Relaxed point defects in AgIn3As2Se2 (P-4m2)

Each is one defect in a periodic cell, named by the atoms that it adds and removes. Nearby atoms may have rearranged, and its site needn't be the most stable one. Unless it was free, the lattice is the bulk crystal's, which may come from another functional.

Se in place of one Ag atom (Ag5As12In18Se13, charge +1), loosely relaxed in r2SCAN+rVV10:
48
Lattice="-8.5341 4.267 0 -8.5341 -8.5341 0 4.267 0 12.2529" pbc="T T T"
Ag -8.594 -4.141 0.165
Ag -8.573 -0.092 0.155
Ag -4.029 -0.029 0.283
Se -14.77 -4.24 1.474
Se -6.387 -4.247 1.544
Se -6.351 -0.01 1.519
Se -10.748 -4.278 1.608
Se -10.746 0.021 1.577
Se -1.849 -0.008 1.614
In -10.754 -6.45 3.103
In -6.516 -6.351 3.092
In -10.729 -2.115 3.099
In -6.464 -2.124 3.087
In -2.238 -2.099 3.107
In -6.516 2.107 3.056
As -8.616 -6.393 4.627
As -12.881 -2.147 4.582
As -8.588 -2.128 4.608
As -4.356 -2.136 4.627
As -8.605 2.129 4.594
As -4.37 2.135 4.573
In -12.82 -4.277 6.11
In -8.537 -4.258 6.144
In -4.302 -4.287 6.129
In -8.531 0.01 6.127
In -4.308 0.014 6.125
In -0.001 -0.012 6.129
As -2.144 -4.235 7.628
As -2.155 -0.02 7.622
As -10.693 -4.272 7.653
As -6.415 -4.27 7.691
As -6.419 0.001 7.683
As 2.136 -0.014 7.668
In -10.616 -2.108 9.113
In -2.083 2.106 9.132
In -6.479 -6.422 9.18
In -6.417 -2.129 9.196
In -2.152 -2.124 9.188
In -6.503 2.134 9.196
Se -8.558 -6.559 10.746
Se -4.237 -6.222 10.689
Se -8.548 -2.115 10.709
Se -4.291 -2.129 10.72
Se -4.249 1.968 10.683
Se -0.049 -2.046 10.758
Se -12.102 -4.251 11.659
Ag -8.377 -4.337 12.05
Ag -0.016 -4.222 12.194

Se in place of one In atom (Ag6As12In17Se13, charge +1), relaxed in r2SCAN+rVV10:
48
Lattice="-8.5341 4.267 0 -8.5341 -8.5341 0 4.267 0 12.2529" pbc="T T T"
Ag -12.788 -4.251 0.026
Ag -4.308 -4.3 0.019
Ag -4.297 -0.005 0.027
Ag -8.529 4.238 0.015
Se -14.938 -4.264 1.546
Se -10.652 -4.269 1.542
Se -6.438 -4.274 1.538
Se -10.693 -0.014 1.531
Se -6.44 -0.019 1.527
Se -2.137 -0.019 1.54
In -6.389 2.119 3.043
In -10.647 -6.416 3.05
In -6.387 -6.4 3.072
In -2.121 -2.156 3.065
In -10.65 -2.136 3.07
In -6.393 -2.145 3.07
As -8.528 -6.322 4.62
As -4.252 -2.163 4.58
As -12.793 -2.128 4.581
As -8.524 -2.143 4.585
As -8.512 2.046 4.597
As -4.255 2.122 4.556
In -12.842 -4.276 6.06
In -4.266 -4.28 6.134
In -4.216 -0.014 6.062
In -8.575 -4.218 6.181
In -8.497 -0.051 6.155
Se 0.009 0.009 6.16
As -2.121 -4.278 7.649
As -6.33 -0.005 7.637
As -10.745 -4.243 7.656
As -6.41 -4.24 7.654
As -2.082 0.019 7.668
As 2.097 0.024 7.672
In -6.442 -6.33 9.21
In -2.084 -2.174 9.191
In -10.676 -2.12 9.202
In -6.377 -2.118 9.191
In -6.436 2.097 9.179
In -2.114 2.192 9.201
Se -8.55 -6.402 10.744
Se -4.294 -6.437 10.7
Se -8.524 -2.146 10.701
Se -4.229 -2.128 10.691
Se 0.011 -2.15 10.74
Se -4.283 2.133 10.67
Ag -4.281 -4.278 12.212
Ag -4.311 0.011 12.236

As in place of one Ag atom (Ag5As13In18Se12, charge +2), relaxed in r2SCAN+rVV10:
48
Lattice="-8.5341 4.267 0 -8.5341 -8.5341 0 4.267 0 12.2529" pbc="T T T"
As -8.533 4.255 0.01
Ag -4.299 -4.284 0.051
Ag -8.664 -4.139 0.14
Ag -8.444 -0.113 0.139
Se -14.981 -4.232 1.51
Se -10.856 -4.225 1.519
Se -6.452 -4.233 1.517
Se -10.659 0.002 1.509
Se -6.245 -0.005 1.511
Se -2.063 0.033 1.523
In -10.644 -6.278 3.103
In -6.423 -6.282 3.118
In -2.114 -2.213 3.108
In -10.663 -2.109 3.07
In -6.403 -2.118 3.07
In -6.435 2.066 3.077
As -8.54 -6.394 4.624
As -12.802 -2.139 4.575
As -8.534 -2.136 4.587
As -4.267 -2.132 4.572
As -8.531 2.132 4.613
As -4.279 2.136 4.55
In -12.804 -4.274 6.105
In -4.269 -4.272 6.11
In -8.542 -0.021 6.142
In -4.267 0.002 6.1
In -8.524 -4.25 6.153
In -0.002 -0.003 6.156
As -6.39 -0.012 7.636
As -2.152 -0.016 7.65
As -10.684 -4.27 7.655
As -6.384 -4.261 7.665
As -2.156 -4.268 7.652
As 2.152 -0.009 7.663
In -2.094 2.12 9.148
In -6.412 -6.403 9.161
In -10.628 -2.135 9.162
In -6.383 -2.126 9.179
In -2.137 -2.143 9.186
In -6.427 2.111 9.155
Se -8.524 -6.435 10.703
Se 0.004 -2.205 10.696
Se -8.523 -2.091 10.695
Se -4.264 -2.137 10.706
Se -4.254 2.007 10.741
Se -4.258 -6.312 10.794
Ag -8.648 -4.256 12.103
Ag 0.116 -0.071 12.149

As in place of one Ag atom (Ag5As13In18Se12, charge +1, atomic moments summing to 0.5 μB), loosely relaxed in r2SCAN+rVV10:
48
Lattice="-8.5341 4.267 0 -8.5341 -8.5341 0 4.267 0 12.2529" pbc="T T T"
Ag -4.27 -4.269 0.037
Ag -4.023 -0.058 0.068
Ag -8.64 -4.162 0.174
Ag -8.436 -0.071 0.157
Se -10.837 -4.264 1.544
Se -6.419 -4.253 1.537
Se -10.66 0.023 1.538
Se -6.246 0.014 1.533
Se -14.998 -4.238 1.602
Se -1.891 0.017 1.551
In -10.68 -6.389 3.083
In -6.44 -6.336 3.134
In -10.686 -2.121 3.061
In -6.403 -2.118 3.072
In -2.139 -2.118 3.089
In -6.422 2.107 3.106
As -8.571 -6.379 4.63
As -12.811 -2.132 4.593
As -8.551 -2.137 4.572
As -4.278 -2.136 4.593
As -8.549 2.118 4.608
As -4.279 2.142 4.595
In -12.807 -4.262 6.127
In -4.273 -4.271 6.128
In -8.542 -4.243 6.142
In -8.549 -0.019 6.117
In -4.28 0 6.114
In 0 -0.007 6.122
As -6.417 -0.034 7.637
As -2.144 -0.032 7.63
As -10.684 -4.263 7.673
As -6.408 -4.241 7.662
As -2.141 -4.248 7.651
As 2.13 0.004 7.665
In -6.506 2.102 9.125
In -2.085 2.1 9.127
In -6.5 -6.38 9.152
In -10.612 -2.113 9.153
In -6.4 -2.128 9.211
In -2.149 -2.132 9.198
Se -4.294 1.97 10.624
Se -8.569 -6.467 10.749
Se -4.289 -6.269 10.676
Se -8.537 -2.129 10.731
Se -4.275 -2.134 10.737
Se -0.024 -2.142 10.73
As -12.534 -4.281 11.803
Ag -8.697 -4.29 12.202

As in place of one In atom (Ag6As13In17Se12, charge +2), loosely relaxed in r2SCAN+rVV10:
48
Lattice="-8.5341 4.267 0 -8.5341 -8.5341 0 4.267 0 12.2529" pbc="T T T"
Ag -16.944 -4.291 0.082
Ag -4.368 -4.286 0.083
Se -10.667 -4.254 1.463
Se -10.689 0.031 1.502
Se -6.388 -0.009 1.514
Se -2.106 -0.002 1.492
Se -6.461 -4.451 1.679
Se -14.856 -4.108 1.675
In -10.6 -6.389 2.975
In -10.738 -2.122 2.973
In -6.461 -2.101 3.107
In -2.137 -2.116 3.056
In -6.347 2.09 3.104
As -6.41 -6.399 3.191
As -8.438 -6.404 4.57
As -12.916 -2.127 4.56
As -8.635 -2.113 4.563
As -4.29 -2.113 4.557
As -8.518 2.122 4.56
As -4.176 2.127 4.564
In -12.864 -4.321 6.137
In -8.486 -4.197 6.131
In -4.33 -4.195 6.134
In 0.059 -0.06 6.137
In -8.53 0.01 6.129
In -4.261 0.004 6.126
As -10.671 -4.265 7.582
As -2.16 -4.282 7.608
As -2.111 0.015 7.625
As -6.411 -4.252 7.704
As -6.392 0.007 7.659
As 2.123 -0.005 7.719
In -10.662 -2.139 9.148
In -2.125 -2.141 9.147
In -6.399 -6.388 9.232
In -6.384 -2.105 9.219
In -6.402 2.11 9.235
In -2.139 2.151 9.152
Se -4.236 -6.46 10.71
Se -8.571 -6.411 10.731
Se -0.034 -2.199 10.731
Se -8.552 -2.116 10.701
Se -4.222 -2.135 10.725
Se -4.236 2.155 10.728
Ag -8.592 -4.266 12.207
Ag -4.217 -4.292 12.198
Ag -4.27 0.017 12.241
Ag 0.016 -0.041 12.218

Ag in place of one Se atom (Ag7As12In18Se11, charge +1), relaxed in r2SCAN+rVV10:
48
Lattice="-8.5341 4.267 0 -8.5341 -8.5341 0 4.267 0 12.2529" pbc="T T T"
Ag -12.766 -3.971 0.278
Ag -4.302 -0.336 0.334
Se -15.002 -4.281 1.506
Se -10.545 -4.299 1.493
Se -10.758 0.003 1.51
Se -6.549 0.008 1.513
Se -2.052 0.026 1.515
Se -6.303 -4.259 1.551
In -10.665 -2.135 3.028
In -2.145 -2.139 3.048
In -10.668 -6.395 3.093
In -6.395 -6.4 3.07
In -6.393 -2.129 3.083
In -6.409 2.128 3.069
As -8.529 -6.405 4.583
As -12.782 -2.159 4.569
As -8.549 -2.135 4.562
As -4.258 -2.116 4.597
As -8.547 2.13 4.566
As -4.281 2.141 4.582
In -12.796 -4.267 6.138
In -8.545 -4.255 6.107
In -4.263 -4.286 6.099
In -8.54 -0.005 6.1
In -4.253 0.022 6.135
In 0.014 -0.016 6.105
As -6.412 -4.273 7.628
As -2.135 -4.269 7.635
As -6.405 0.007 7.633
As -2.102 0.029 7.648
As -10.661 -4.298 7.667
As 2.13 0.04 7.657
In -10.726 -2.143 9.145
In -6.382 -2.14 9.138
In -2.142 -2.119 9.136
In -6.339 2.154 9.134
In -6.523 -6.369 9.218
In -1.97 2.128 9.231
Se -8.552 -2.192 10.649
Se 0.025 -2.052 10.645
Se -4.323 -6.364 10.69
Se -4.261 -2.146 10.677
Se -4.192 2.101 10.66
Ag -8.497 -6.433 11.124
Ag -12.793 -4.277 12.106
Ag -8.558 0.02 12.067
Ag -4.096 -4.254 12.23
Ag -4.432 -0.002 12.179

Ag in place of one Se atom (Ag7As12In18Se11, charge -1), relaxed in r2SCAN+rVV10:
48
Lattice="-8.5341 4.267 0 -8.5341 -8.5341 0 4.267 0 12.2529" pbc="T T T"
Ag -12.746 -4.026 0.119
Ag -4.143 -0.491 0.394
Se -14.959 -4.271 1.488
Se -10.576 -4.28 1.508
Se -6.329 -4.251 1.55
Se -10.69 -0.015 1.534
Se -6.442 -0.007 1.541
Se -1.935 0.017 1.546
In -10.706 -6.383 3.092
In -6.455 -6.403 3.064
In -10.733 -2.15 3.071
In -6.459 -2.144 3.111
In -2.169 -2.144 3.068
In -6.43 2.157 3.065
As -8.575 -6.396 4.594
As -12.858 -2.161 4.581
As -8.607 -2.195 4.606
As -4.302 -2.118 4.586
As -8.564 2.173 4.58
As -4.312 2.162 4.58
In -8.573 -0.003 6.047
In -4.351 -4.281 6.111
In -4.25 0.03 6.114
In -12.852 -4.263 6.187
In -8.581 -4.31 6.228
In -0.045 0.027 6.188
As -2.162 -4.243 7.575
As -6.445 0.026 7.563
As -10.741 -4.386 7.734
As -6.415 -4.366 7.717
As -2.196 0.161 7.708
As 2.089 0.169 7.705
In -10.6 -2.148 9.049
In -6.568 2.21 9.029
In -6.39 -2.135 9.052
In -2.25 -2.065 9.05
In -6.488 -6.356 9.636
In -2.213 2.162 9.644
Se -8.482 -2.117 10.627
Se -4.313 -2.136 10.644
Se -0.144 -2.07 10.614
Se -4.029 -6.343 10.688
Se -4.646 2.064 10.715
Ag -0.091 1.927 11.207
Ag -12.707 -4.283 12.018
Ag -8.511 0.055 12.134
Ag -4.152 -4.237 12.216
Ag -4.279 -0.047 12.229

Ag in place of one As atom (Ag7As11In18Se12, charge +2), relaxed in r2SCAN+rVV10:
48
Lattice="-8.5341 4.267 0 -8.5341 -8.5341 0 4.267 0 12.2529" pbc="T T T"
Ag -8.544 -0.008 0.017
Se -14.937 -4.266 1.507
Se -10.706 -4.252 1.498
Se -6.406 -4.26 1.519
Se -10.685 0.008 1.523
Se -6.399 -0.005 1.515
Se -2.14 0.005 1.502
In -10.776 -6.392 2.953
In -6.272 -6.395 2.965
In -10.703 -2.121 3.043
In -6.371 2.123 3.036
In -6.399 -2.126 3.066
In -2.145 -2.131 3.054
Ag -8.539 -6.412 4.61
As -12.811 -2.124 4.623
As -8.561 -2.147 4.563
As -4.269 -2.134 4.571
As -8.517 2.147 4.552
As -4.249 2.122 4.599
In -12.797 -4.277 6.117
In -4.256 -4.236 6.13
In -8.534 0.002 6.143
In -4.261 -0.023 6.116
In -8.523 -4.154 6.251
In 0.006 -0.142 6.269
As -6.392 0 7.635
As -10.691 -4.281 7.674
As -6.363 -4.278 7.679
As -2.13 -4.262 7.655
As -2.164 -0.001 7.686
As 2.176 0.011 7.683
In -6.381 -6.398 9.225
In -2.123 -2.153 9.212
In -10.658 -2.118 9.191
In -6.384 -2.112 9.184
In -6.39 2.112 9.186
In -2.132 2.131 9.215
Se -8.527 -6.413 10.723
Se -4.245 -6.411 10.724
Se -8.519 -2.129 10.696
Se -4.267 -2.129 10.717
Se 0.021 -2.144 10.715
Se -4.27 2.113 10.719
Ag -8.558 -4.26 12.203
Ag -4.28 -4.264 12.244
Ag -8.535 -0.011 12.234
Ag -0.012 -0.019 12.233
Ag -4.271 4.249 12.234

Ag in place of one As atom (Ag7As11In18Se12, charge -2), relaxed in r2SCAN+rVV10:
48
Lattice="-8.5341 4.267 0 -8.5341 -8.5341 0 4.267 0 12.2529" pbc="T T T"
Ag -12.801 -4.287 0.04
Ag -8.576 -4.311 0.138
Ag -0.015 -0.048 0.189
Se -6.245 -3.91 1.293
Se -2.383 -0.394 1.265
Se -10.718 -4.426 1.611
Se -14.915 -4.128 1.585
Se -10.553 -0.166 1.64
Se -6.464 0.181 1.638
In -10.428 -6.875 2.855
In -6.614 -5.986 2.919
In -2.105 -2.25 3.084
In -6.407 -2.012 3.077
In -10.662 -2.319 3.171
In -6.347 2.322 3.179
As -12.912 -2.13 4.484
As -4.103 2.131 4.497
Ag -8.575 -6.356 4.584
As -4.259 -2.139 4.6
As -8.497 -2.204 4.679
As -8.536 2.214 4.664
In -12.778 -4.26 6.039
In -4.258 -4.324 6.081
In -8.536 0.006 6.122
In -4.273 0.049 6.082
In -0.224 0.136 6.204
In -8.284 -4.38 6.251
As -10.619 -4.255 7.588
As -2.147 -4.314 7.649
As -6.395 0.024 7.64
As 2.105 0.035 7.558
As -6.234 -4.205 7.82
As -2.27 -0.078 7.786
In -6.385 2.201 9.105
In -2.163 2.161 9.13
In -6.334 -6.437 9.189
In -10.695 -2.182 9.183
In -2.21 -2.235 9.233
In -6.357 -2.04 9.256
Se -8.536 -6.371 10.644
Se 0.009 -2.182 10.624
Se -8.543 -2.155 10.703
Se -4.277 2.197 10.681
Se -4.25 -6.452 10.792
Se -4.282 -2.147 10.838
Ag -0.333 -0.001 12.076
Ag -8.26 -0.015 12.221
Ag -4.244 0.086 12.217

Ag in place of one As atom (Ag7As11In18Se12, charge -4), loosely relaxed in r2SCAN+rVV10:
48
Lattice="-8.5341 4.267 0 -8.5341 -8.5341 0 4.267 0 12.2529" pbc="T T T"
Ag -8.471 -0.048 0.001
Ag -8.512 4.096 0.087
Ag -8.661 -4.304 0.178
Ag -4.302 -4.271 0.151
Se -10.627 -0.003 1.543
Se -6.32 -0.024 1.523
Se -14.85 -4.38 1.637
Se -10.858 -4.166 1.571
Se -6.452 -4.169 1.601
Se -2.219 -0.134 1.601
Ag -8.555 -7.746 2.777
In -2.095 -2.192 3.145
In -10.7 -2.084 3.125
In -6.429 -2.072 3.131
In -6.371 2.058 3.132
In -6.867 -5.86 3.74
In -10.228 -5.824 3.684
As -12.875 -2.188 4.59
As -4.187 2.067 4.592
As -4.273 -2.214 4.65
As -8.556 -2.019 4.654
As -8.502 2.269 4.679
In -8.545 -4.522 5.74
In 0.038 0.674 5.757
In -4.323 -4.376 6.191
In -12.802 -4.333 6.163
In -4.188 -0.034 6.157
In -8.537 0.107 6.168
As -10.571 -4.268 7.597
As -1.969 -0.052 7.557
As 2.05 -0.018 7.579
As -6.525 -4.29 7.652
As -2.164 -4.302 7.705
As -6.361 -0.051 7.67
In -6.334 -6.449 9.135
In -6.357 2.139 9.114
In -2.102 2.089 9.053
In -10.707 -2.208 9.201
In -6.392 -2.2 9.198
In -2.15 -2.12 9.151
Se -8.512 -6.49 10.649
Se 0.02 -2.268 10.645
Se -4.209 2.06 10.644
Se -4.257 -2.218 10.743
Se -8.553 -2.086 10.725
Se -4.278 -6.46 10.806
Ag -8.654 -4.317 12.092
Ag 0.04 -0.121 12.141

Ag in place of one As atom (Ag7As11In18Se12, charge +1, atomic moments summing to 0.6 μB), relaxed in r2SCAN+rVV10:
48
Lattice="-8.5341 4.267 0 -8.5341 -8.5341 0 4.267 0 12.2529" pbc="T T T"
Ag -8.53 -0.051 0.041
Ag -8.537 4.215 0.008
Ag -8.536 -4.263 0.065
Se -14.88 -4.324 1.438
Se -10.753 -4.181 1.45
Se -6.315 -4.178 1.444
Se -2.185 -0.041 1.45
Se -10.617 0.016 1.617
Se -6.428 0.011 1.596
In -10.559 -6.372 2.832
In -6.531 -6.382 2.812
In -10.767 -2.134 3.112
In -6.438 -2.139 3.101
In -2.102 -2.093 3.106
In -6.319 2.165 3.093
As -12.996 -2.128 4.527
As -4.094 2.134 4.522
Ag -8.533 -6.421 4.645
As -8.598 -2.238 4.626
As -4.273 -2.13 4.58
As -8.477 2.24 4.627
In -12.797 -4.266 6.046
In -4.298 -4.28 6.086
In -8.539 -0.003 6.109
In -4.241 0.017 6.083
In -8.548 -4.28 6.349
In 0.009 -0.005 6.369
As -2.157 -4.275 7.612
As -6.386 0.013 7.601
As -10.752 -4.254 7.712
As -6.35 -4.272 7.722
As -2.197 -0.017 7.725
As 2.23 -0.007 7.706
In -6.335 -6.412 9.239
In -2.152 -2.185 9.196
In -10.675 -2.091 9.2
In -6.362 -2.085 9.171
In -6.381 2.1 9.184
In -2.172 2.132 9.22
Se -8.527 -6.465 10.688
Se -4.269 -2.151 10.731
Se 0.008 -2.155 10.682
Se -8.509 -2.082 10.674
Se -4.288 2.072 10.75
Se -4.23 -6.406 10.787
Ag -8.547 -4.269 12.074
Ag -0.103 -0.056 12.245
Ag -8.387 0.014 12.251

Ag in place of one As atom (Ag7As11In18Se12, charge -1, atomic moments summing to 0.6 μB), relaxed in r2SCAN+rVV10:
48
Lattice="-8.5341 4.267 0 -8.5341 -8.5341 0 4.267 0 12.2529" pbc="T T T"
Ag -12.513 0.003 0.036
Ag -8.532 -4.268 0.115
Ag -0.035 -0.053 0.144
Se -2.339 -0.212 1.344
Se -6.247 -4.054 1.357
Se -14.877 -4.29 1.474
Se -10.749 -4.247 1.49
Se -10.519 -0.059 1.676
Se -6.466 0.068 1.663
In -10.426 -6.567 2.765
In -6.654 -6.249 2.786
In -6.431 -2.121 3.105
In -2.093 -2.134 3.108
In -10.731 -2.22 3.167
In -6.317 2.226 3.16
As -13.003 -2.135 4.479
As -4.051 2.14 4.487
Ag -8.556 -6.368 4.608
As -4.266 -2.14 4.597
As -8.554 -2.281 4.683
As -8.5 2.288 4.672
In -12.784 -4.26 6.021
In -4.303 -4.32 6.07
In -8.54 0.004 6.09
In -4.242 0.046 6.063
In -0.068 0.155 6.34
In -8.454 -4.394 6.374
As -2.162 -4.296 7.606
As -6.386 0.021 7.598
As -10.718 -4.237 7.684
As 2.197 0.005 7.656
As -6.294 -4.241 7.791
As -2.231 -0.044 7.754
In -6.388 2.134 9.147
In -6.314 -6.43 9.232
In -2.182 -2.213 9.196
In -10.694 -2.109 9.207
In -6.357 -2.054 9.204
In -2.19 2.145 9.181
Se -8.537 -6.44 10.65
Se -0.003 -2.201 10.646
Se -8.524 -2.082 10.682
Se -4.297 2.142 10.725
Se -4.233 -6.425 10.824
Se -4.272 -2.155 10.769
Ag -8.536 -4.272 12.123
Ag -0.291 -0.055 12.135
Ag -4.225 0.014 12.22

Ag in place of one As atom (Ag7As11In18Se12, charge -3, atomic moments summing to 0.6 μB), relaxed in r2SCAN+rVV10:
48
Lattice="-8.5341 4.267 0 -8.5341 -8.5341 0 4.267 0 12.2529" pbc="T T T"
Ag -8.471 -0.025 0.016
Ag -8.439 4.106 0.036
Ag -4.271 -4.27 0.132
Ag -8.641 -4.325 0.158
Se -6.322 -0.005 1.531
Se -14.778 -4.367 1.6
Se -6.431 -4.118 1.57
Se -2.176 -0.116 1.577
Se -10.624 -0.021 1.558
Se -10.784 -4.227 1.657
Ag -8.442 -7.79 2.73
In -2.118 -2.184 3.128
In -6.481 -2.051 3.141
In -6.354 2.084 3.105
In -10.749 -2.09 3.153
In -10.291 -6.083 3.592
In -6.896 -5.792 3.655
As -12.949 -2.152 4.588
As -4.297 -2.187 4.634
As -4.202 2.089 4.633
As -8.61 -2.087 4.684
As -8.501 2.257 4.652
In -8.428 -4.59 5.824
In -0.065 0.593 5.812
In -12.819 -4.287 6.166
In -4.311 -4.337 6.186
In -4.21 -0.038 6.171
In -8.557 0.085 6.159
As -10.564 -4.293 7.551
As -2.025 -0.078 7.611
As 2.028 0.019 7.565
As -6.472 -4.258 7.694
As -2.162 -4.298 7.706
As -6.39 -0.019 7.662
In -6.345 -6.435 9.149
In -2.13 2.095 9.059
In -6.399 2.171 9.108
In -10.687 -2.222 9.167
In -6.405 -2.144 9.208
In -2.171 -2.148 9.199
Se -8.529 -6.461 10.644
Se -4.247 2.063 10.631
Se 0.01 -2.238 10.673
Se -8.56 -2.096 10.728
Se -4.26 -6.463 10.776
Se -4.29 -2.207 10.769
Ag -8.475 -4.309 12.124
Ag 0.042 -0.073 12.155

Ag in place of one In atom (Ag7As12In17Se12, charge -2), relaxed in r2SCAN+rVV10:
48
Lattice="-8.5341 4.267 0 -8.5341 -8.5341 0 4.267 0 12.2529" pbc="T T T"
Ag -8.53 -0.024 0.013
Ag -0.019 0.004 0.028
Ag -8.545 -4.269 0.054
Se -10.717 -4.256 1.538
Se -6.375 -4.25 1.541
Se -10.693 -0.014 1.53
Se -6.372 -0.014 1.528
Se -14.95 -4.268 1.586
Se -2.151 0.009 1.582
In -10.626 -6.373 3.129
In -6.462 -6.378 3.117
In -2.069 -2.155 3.103
In -10.682 -2.134 3.081
In -6.377 -2.126 3.084
In -6.445 2.102 3.12
As -8.54 -6.47 4.65
As -12.814 -2.151 4.6
As -8.531 -2.145 4.578
As -4.245 -2.122 4.598
As -4.273 2.13 4.601
As -8.533 2.186 4.641
In -8.52 -4.309 6.08
In -4.266 -4.269 6.121
In -8.545 0.023 6.07
Ag 0.002 -0.012 6.135
In -12.818 -4.284 6.181
In -4.249 0.01 6.182
As -2.13 -4.258 7.649
As -6.434 0.017 7.647
As -2.075 0.004 7.595
As 2.075 0.001 7.599
As -10.637 -4.287 7.652
As -6.4 -4.281 7.654
In -6.352 -6.464 9.148
In -10.664 -2.141 9.149
In -6.398 -2.127 9.147
In -2.165 -2.07 9.138
In -6.364 2.194 9.147
In -2.148 2.07 9.154
Se -8.515 -6.402 10.672
Se -4.234 -6.389 10.723
Se -8.534 -2.15 10.686
Se -4.289 -2.165 10.707
Se -0.003 -2.137 10.657
Se -4.259 2.126 10.736
Ag -8.591 -4.287 12.244
Ag -8.539 0.009 12.208
Ag 0.027 -0.006 12.221

In in place of one Se atom (Ag6As12In19Se11, charge +1), relaxed in r2SCAN+rVV10:
48
Lattice="-8.5341 4.267 0 -8.5341 -8.5341 0 4.267 0 12.2529" pbc="T T T"
Ag -12.803 -3.989 0.285
Ag -4.225 -0.284 0.331
Se -15.044 -4.276 1.499
Se -10.559 -4.302 1.481
Se -6.313 -4.25 1.533
Se -10.725 -0.007 1.524
Se -6.488 0.018 1.545
Se -1.984 0.039 1.506
In -10.676 -2.147 3.044
In -2.138 -2.133 3.046
In -10.675 -6.391 3.089
In -6.403 -6.386 3.056
In -6.403 -2.142 3.091
In -6.411 2.157 3.088
As -8.533 -6.403 4.567
As -12.8 -2.167 4.563
As -8.557 -2.194 4.581
As -4.257 -2.108 4.584
As -8.548 2.186 4.584
As -4.277 2.154 4.58
In -8.547 -0.004 6.021
In -12.808 -4.265 6.147
In -4.268 -4.283 6.078
In -4.262 0.028 6.117
In -8.53 -4.32 6.166
In -0.021 0.048 6.163
As -2.11 -4.254 7.577
As -6.441 -0.003 7.578
As -10.682 -4.36 7.689
As -6.363 -4.339 7.659
As -2.166 0.096 7.692
As 2.131 0.091 7.676
In -10.53 -2.147 9.04
In -6.334 -2.151 9.075
In -2.19 -2.11 9.084
In -6.533 2.155 9.053
In -6.183 -6.38 9.382
In -2.351 2.137 9.413
Se -8.442 -2.205 10.649
Se -3.955 -6.346 10.709
Se -4.264 -2.146 10.651
Se -0.089 -2.042 10.664
Se -4.577 2.042 10.734
In -8.514 -6.407 10.982
Ag -12.773 -4.281 12.006
Ag -8.533 0.003 12.086
Ag -4.142 -4.226 12.222
Ag -4.336 -0.088 12.244

In in place of one Se atom (Ag6As12In19Se11, charge +3), relaxed in r2SCAN+rVV10:
48
Lattice="-8.5341 4.267 0 -8.5341 -8.5341 0 4.267 0 12.2529" pbc="T T T"
Ag -8.431 -4.271 0.026
Ag -12.84 -3.941 0.415
Ag -4.309 -0.357 0.456
Se -10.582 -4.288 1.513
Se -6.322 -4.244 1.523
Se -10.746 0.018 1.521
Se -2.03 0.032 1.497
Se -15.09 -4.306 1.593
Se -6.581 0.058 1.593
In -10.641 -2.112 3.034
In -2.119 -2.124 3.036
In -10.679 -6.4 3.068
In -6.371 -6.332 3.081
In -6.398 -2.165 3.106
In -6.441 2.139 3.222
As -8.533 -6.399 4.54
As -12.767 -2.14 4.562
As -8.544 -2.132 4.584
As -4.241 -2.096 4.566
As -8.593 2.138 4.643
As -4.249 2.109 4.603
In -12.807 -4.274 6.069
In -8.546 -4.293 6.07
In -4.219 -4.244 6.058
In -8.55 -0.016 6.13
In -4.31 -0.011 6.148
In -0.025 0.048 6.09
As -10.671 -4.212 7.624
As -6.395 -4.196 7.58
As -2.135 -0.036 7.641
As 2.114 -0.023 7.622
As -2.135 -4.265 7.655
As -6.438 0.002 7.679
In -5.902 -6.363 8.848
In -2.472 2.146 8.93
In -2.18 -2.154 9.189
In -10.588 -2.104 9.188
In -6.357 -2.127 9.198
In -6.505 2.137 9.181
Se -4.176 -6.387 10.731
Se -8.495 -2.231 10.731
Se -4.267 -2.182 10.727
Se -0.064 -2.038 10.739
Se -4.351 2.049 10.693
In -0.943 2.116 11.734
Ag -8.537 -0.002 12.107
Ag -4.244 4.208 12.086
Ag -4.404 -0.075 12.22

In in place of one Se atom (Ag6As12In19Se11, charge -1), relaxed in r2SCAN+rVV10:
48
Lattice="-8.5341 4.267 0 -8.5341 -8.5341 0 4.267 0 12.2529" pbc="T T T"
Ag -8.526 0.001 0.106
Ag -12.611 -3.871 0.333
Ag -3.998 -0.423 0.29
Se -6.375 -4.251 1.508
Se -14.929 -4.204 1.494
Se -10.73 -0.019 1.535
Se -6.332 -0.019 1.503
Se -10.425 -4.234 1.597
Se -1.85 -0.027 1.616
In -6.418 2.16 3.002
In -10.729 -6.393 3.084
In -6.511 -6.351 3.066
In -2.174 -2.177 3.109
In -10.736 -2.111 3.131
In -6.507 -2.147 3.057
As -8.606 -6.396 4.613
As -8.598 -2.159 4.629
As -12.903 -2.14 4.576
As -4.351 -2.147 4.557
As -8.536 2.132 4.558
As -4.337 2.156 4.565
In -4.342 -4.277 6.126
In -8.538 0.007 6.088
In -4.274 -0.003 6.078
In -0.031 -0.012 6.14
In -12.861 -4.253 6.157
In -8.575 -4.289 6.197
As -2.151 -4.258 7.597
As -6.424 0.007 7.603
As -2.189 0.084 7.637
As -10.739 -4.355 7.676
As -6.429 -4.352 7.705
As 2.074 0.103 7.68
In -10.697 -2.165 9.071
In -6.402 -2.152 9.084
In -2.256 -2.088 9.068
In -6.515 2.179 9.064
In -2.148 2.13 9.442
In -6.666 -6.397 9.504
Se -4.21 -6.393 10.631
Se -8.536 -2.188 10.642
Se -0.123 -2.097 10.633
Se -4.318 -2.069 10.672
Se -4.536 2.038 10.686
In -0.231 2.107 11.53
Ag -12.672 -4.308 12.019
Ag -4.122 -4.252 12.074
Ag -8.548 -0.004 12.117
